Relaxed structures from a DFT study of a free-standing (111) film of 8 cation layers cut from polar orthorhombic (Pca21) Hf0.5Zr0.5O2; polar axis c, Hf and Zr in alternate planes, bare

They can include metastable forms, forms that only their symmetry keeps from distorting, and reference structures, such as a clean host or a free molecule. Many lattices were held, and may come from another functional. Learned potentials proposed many of the starting structures, and made any amorphous part.

A film (16 Hf, 64 O and 16 Zr atoms), relaxed in r2SCAN+rVV10:
96
Lattice="7.1419 0 0 3.5415 6.3552 0 0 0 36.8" pbc="T T F"
O 1.021 0.059 6.981
O 8.664 5.787 7.11
O 3.556 2.479 7.202
O 6.885 2.602 7.632
Zr 1.788 1.649 7.948
Zr 3.453 5.004 7.904
Hf 5.137 1.399 7.996
Hf 7.235 4.625 8.22
O 3.366 0.295 8.697
O 9.007 3.736 8.76
O 5.196 4.454 8.774
O 6.49 0.167 9.155
O 4.69 2.074 9.876
O 1.562 1.492 9.995
O 7.227 4.613 10.289
Zr 3.485 0.509 10.853
Zr 5.345 3.731 10.908
O 3.37 4.536 10.907
Hf 8.832 3.387 10.996
Hf 7.177 0.304 11.119
O 6.954 2.332 11.606
O 5.422 5.805 11.669
O 5.204 0.155 11.775
O 2.936 2.112 12.071
O 8.258 4.094 12.85
O 5.13 3.525 12.959
O 7.233 0.273 13.266
Zr 7.041 2.523 13.797
O 3.381 0.184 13.872
Zr 8.918 5.743 13.891
Hf 5.232 5.417 13.973
Hf 3.592 2.309 14.069
O 5.431 1.472 14.628
O 3.369 4.334 14.579
O 1.619 2.157 14.721
O 6.492 4.12 15.036
O 4.672 6.098 15.826
O 8.691 5.541 15.929
O 3.644 2.276 16.222
O 6.94 2.189 16.834
Zr 3.454 4.528 16.768
Hf 5.248 1.075 16.939
Zr 1.793 1.4 16.855
Hf 7.145 4.316 17.026
O 6.923 6.34 17.542
O 8.984 3.481 17.588
O 5.175 4.156 17.685
O 10.045 6.128 18.005
O 4.686 1.749 18.789
O 1.561 1.196 18.893
O 7.196 4.28 19.185
Zr 3.466 0.176 19.724
Zr 5.348 3.406 19.819
O 3.352 4.194 19.8
Hf 8.797 3.083 19.91
Hf 3.553 6.325 19.995
O 6.934 1.991 20.517
O 5.396 5.488 20.552
O 8.724 6.159 20.65
O 2.922 1.779 20.962
O 8.235 3.755 21.761
O 5.121 3.206 21.86
O 3.607 6.284 22.153
Zr 7.014 2.19 22.716
Zr 8.902 5.412 22.79
O 6.903 6.199 22.771
Hf 3.573 1.975 22.941
Hf 5.21 5.087 22.866
O 5.399 1.134 23.504
O 3.339 3.992 23.463
O 1.606 1.797 23.602
O 6.471 3.798 23.945
O 4.629 5.737 24.722
O 8.695 5.2 24.837
O 3.631 1.974 25.108
Zr 3.423 4.177 25.648
Zr 1.779 1.048 25.708
O 6.911 1.857 25.698
Hf 5.206 0.755 25.855
Hf 7.134 4.011 25.945
O 6.886 6.028 26.402
O 1.814 3.129 26.491
O 5.159 3.802 26.606
O 10.023 5.789 26.899
O 1.489 0.848 27.717
O 4.669 1.422 27.694
O 7.186 4.006 28.099
Zr 5.317 3.175 28.647
Hf 1.595 2.615 28.703
O 3.285 3.84 28.683
Hf 3.4 6.011 28.846
Zr 6.972 6.271 28.765
O 6.87 1.807 29.385
O 5.245 5.181 29.425
O 8.716 5.792 29.594
O 2.817 1.475 29.819

A film (16 Hf, 64 O and 16 Zr atoms), relaxed in r2SCAN+rVV10:
96
Lattice="7.1419 0 0 3.5415 6.3552 0 0 0 36.9" pbc="T T F"
O 8.781 5.235 6.985
O 4.703 6.293 7.164
O 3.537 2.579 7.28
O 7.07 2.559 7.65
Zr 3.366 4.984 7.926
Zr 1.842 1.602 8.013
Hf 5.171 1.898 8.287
Hf 7.344 4.585 8.271
O 3.573 0.323 8.685
O 5.281 4.061 8.715
O 9.043 3.693 8.998
O 6.378 0.234 9.168
O 1.591 1.39 10.053
O 4.575 2.143 10.154
O 7.216 4.665 10.376
Zr 3.498 0.464 10.898
O 3.392 4.57 10.981
Hf 8.854 3.349 11.097
Zr 5.386 3.802 11.065
Hf 7.148 0.299 11.169
O 6.965 2.346 11.643
O 5.421 5.819 11.783
O 5.198 0.175 11.879
O 2.874 2.083 12.196
O 8.237 4.109 12.934
O 5.133 3.515 13.062
O 7.233 0.287 13.338
Zr 7.046 2.518 13.88
O 3.377 0.18 14.006
Zr 8.921 5.748 13.982
Hf 5.224 5.425 14.083
Hf 3.581 2.297 14.162
O 5.435 1.472 14.722
O 3.364 4.334 14.662
O 1.606 2.168 14.831
O 6.478 4.108 15.134
O 4.652 6.104 15.921
O 8.689 5.534 16.023
O 3.638 2.275 16.316
O 6.931 2.186 16.948
Zr 3.443 4.523 16.862
Hf 5.241 1.069 17.034
Zr 1.787 1.4 16.958
Hf 7.136 4.31 17.119
O 6.914 6.336 17.634
O 8.978 3.475 17.688
O 5.165 4.16 17.782
O 10.033 6.12 18.105
O 4.674 1.746 18.884
O 1.555 1.189 18.992
O 7.189 4.277 19.28
Zr 3.459 0.17 19.821
Zr 5.341 3.4 19.915
O 3.344 4.188 19.901
Hf 8.789 3.078 20.008
Hf 3.545 6.318 20.093
O 6.926 1.986 20.611
O 5.39 5.482 20.651
O 8.716 6.155 20.749
O 2.914 1.772 21.061
O 8.226 3.75 21.857
O 5.114 3.199 21.956
O 3.6 6.28 22.251
Zr 7.007 2.184 22.809
Zr 8.894 5.407 22.887
O 6.896 6.193 22.87
Hf 3.565 1.968 23.04
Hf 5.203 5.08 22.963
O 5.392 1.128 23.602
O 3.332 3.986 23.559
O 1.598 1.793 23.7
O 6.463 3.79 24.041
O 4.623 5.73 24.819
O 8.688 5.193 24.934
O 3.624 1.967 25.206
Zr 3.417 4.169 25.745
Zr 1.772 1.042 25.808
O 6.904 1.85 25.798
Hf 5.2 0.747 25.953
Hf 7.127 4.003 26.041
O 6.879 6.02 26.499
O 1.807 3.122 26.589
O 5.152 3.795 26.704
O 10.017 5.78 26.996
O 1.481 0.84 27.815
O 4.662 1.414 27.792
O 7.178 3.998 28.195
Zr 5.31 3.167 28.746
Hf 1.588 2.608 28.801
O 3.278 3.832 28.781
Hf 3.392 6.002 28.944
Zr 6.965 6.262 28.861
O 6.863 1.8 29.483
O 5.238 5.173 29.523
O 8.708 5.784 29.691
O 2.81 1.466 29.915

A film (16 Hf, 64 O and 16 Zr atoms), relaxed in r2SCAN+rVV10:
96
Lattice="7.1419 0 0 3.5415 6.3552 0 0 0 37" pbc="T T F"
O 4.536 6.155 7.024
O 3.834 2.75 7.286
O 8.673 5.699 7.368
O 6.793 2.576 7.735
Zr 3.471 4.679 7.951
Hf 5.03 1.374 8.125
Zr 1.273 1.322 8.266
Hf 7.217 4.587 8.38
O 3.276 0.31 8.789
O 8.941 3.548 8.888
O 5.196 4.484 9.03
O 6.759 0.305 9.178
O 4.698 2.019 10.017
O 1.576 1.426 10.295
O 7.258 4.627 10.441
Zr 3.466 0.487 10.996
O 3.336 4.536 10.998
Zr 5.342 3.71 11.066
Hf 8.83 3.358 11.155
Hf 7.171 0.266 11.283
O 6.924 2.331 11.752
O 5.202 0.135 11.909
O 5.42 5.755 11.854
O 2.985 2.121 12.228
O 8.263 4.077 13.006
O 5.121 3.519 13.131
O 7.228 0.265 13.419
O 3.381 0.176 14.029
Zr 7.034 2.517 13.951
Hf 5.23 5.405 14.135
Zr 8.909 5.734 14.051
Hf 3.592 2.304 14.23
O 3.363 4.329 14.743
O 5.43 1.463 14.789
O 1.613 2.145 14.875
O 6.496 4.114 15.195
O 4.67 6.091 15.988
O 8.688 5.536 16.09
O 3.64 2.27 16.385
Zr 3.45 4.523 16.931
Zr 1.789 1.394 17.015
O 6.937 2.184 16.997
Hf 5.244 1.069 17.1
Hf 7.142 4.31 17.188
O 6.92 6.334 17.704
O 8.981 3.475 17.75
O 5.173 4.15 17.846
O 10.041 6.122 18.167
O 4.683 1.744 18.951
O 1.56 1.19 19.054
O 7.194 4.276 19.347
Zr 3.464 0.171 19.886
Zr 5.347 3.4 19.98
O 3.35 4.189 19.96
Hf 8.796 3.077 20.069
Hf 3.552 6.32 20.157
O 6.933 1.986 20.676
O 5.395 5.483 20.715
O 8.723 6.155 20.812
O 2.92 1.774 21.123
O 8.233 3.751 21.92
O 5.12 3.2 22.02
O 3.606 6.281 22.314
Zr 7.013 2.186 22.872
Zr 8.9 5.408 22.949
O 6.902 6.196 22.931
Hf 5.21 5.082 23.026
Hf 3.572 1.97 23.103
O 3.338 3.989 23.622
O 5.399 1.13 23.665
O 1.604 1.795 23.762
O 6.47 3.793 24.104
O 4.63 5.734 24.881
O 8.694 5.196 24.996
O 3.631 1.971 25.269
Zr 3.424 4.173 25.806
Zr 1.778 1.046 25.87
O 6.911 1.854 25.86
Hf 5.207 0.751 26.015
Hf 7.133 4.008 26.103
O 6.886 6.025 26.562
O 1.814 3.126 26.651
O 5.159 3.8 26.766
O 10.024 5.785 27.058
O 1.488 0.845 27.877
O 4.67 1.419 27.854
O 7.186 4.003 28.258
Zr 5.318 3.173 28.808
O 3.285 3.838 28.843
Hf 1.595 2.614 28.863
Zr 6.974 6.268 28.923
Hf 3.4 6.008 29.005
O 6.87 1.805 29.545
O 5.245 5.179 29.585
O 8.716 5.79 29.755
O 2.818 1.472 29.976
